Relaxed structures from a DFT study of gaseous SnEt3; name: triethyltin

They can include metastable forms and fragments. An ion may have rearranged or come apart. Learned potentials proposed many of the starting structures.

The neutral form of SnEt3 (6 C, 15 H and 1 Sn atoms, doublet), relaxed in ωB97X-D3(BJ):
22
pbc="F F F"
Sn 0.613 0.14 0.917
C -2.033 -0.96 2.129
C -0.754 -1.454 1.45
H -2.729 -1.787 2.35
H -1.815 -0.452 3.083
H -2.575 -0.238 1.496
H -0.99 -1.979 0.507
H -0.225 -2.182 2.086
C -1.258 0.979 -1.362
C -0.572 1.612 -0.145
H -1.929 0.154 -1.066
H -1.868 1.711 -1.919
H -0.524 0.56 -2.07
H 0.084 2.442 -0.451
H -1.315 2.037 0.548
C 2.777 0.445 -1.297
C 2.025 -0.643 -0.527
H 2.083 1.12 -1.825
H 3.386 1.07 -0.623
H 3.458 0.019 -2.053
H 2.727 -1.319 -0.012
H 1.436 -1.274 -1.216

The cation of SnEt3 (6 C, 15 H and 1 Sn atoms, charge +1, singlet), relaxed in ωB97X-D3(BJ):
22
pbc="F F F"
Sn -0.002 0 -0.001
C -0.879 -2.835 0.826
C -1.231 -1.362 1.049
H -1.56 -3.479 1.402
H -0.97 -3.125 -0.233
H 0.147 -3.067 1.153
H -1.166 -1.074 2.113
H -2.268 -1.131 0.748
C -1.489 2.46 1.109
C -0.333 2.08 0.178
H -1.32 2.11 2.139
H -1.599 3.554 1.148
H -2.449 2.046 0.763
H -0.486 2.453 -0.85
H 0.628 2.514 0.507
C 2.373 0.376 -1.929
C 1.559 -0.719 -1.233
H 1.748 0.996 -2.59
H 2.867 1.044 -1.207
H 3.161 -0.075 -2.55
H 2.186 -1.359 -0.587
H 1.084 -1.408 -1.954

The anion of SnEt3 (6 C, 15 H and 1 Sn atoms, charge -1, singlet), relaxed in ωB97X-D3(BJ):
22
pbc="F F F"
Sn 0.838 0.213 1.179
C -1.875 -1.125 2.095
C -0.627 -1.472 1.281
H -2.603 -1.958 2.186
H -1.606 -0.816 3.122
H -2.416 -0.273 1.646
H -0.91 -1.766 0.252
H -0.116 -2.347 1.725
C -1.255 0.983 -1.149
C -0.538 1.585 0.061
H -1.873 0.116 -0.856
H -1.926 1.696 -1.672
H -0.533 0.612 -1.897
H 0.058 2.464 -0.248
H -1.277 1.97 0.789
C 2.631 0.535 -1.404
C 1.862 -0.555 -0.653
H 1.951 1.337 -1.742
H 3.378 1.018 -0.747
H 3.173 0.17 -2.301
H 2.552 -1.365 -0.349
H 1.11 -1.02 -1.317
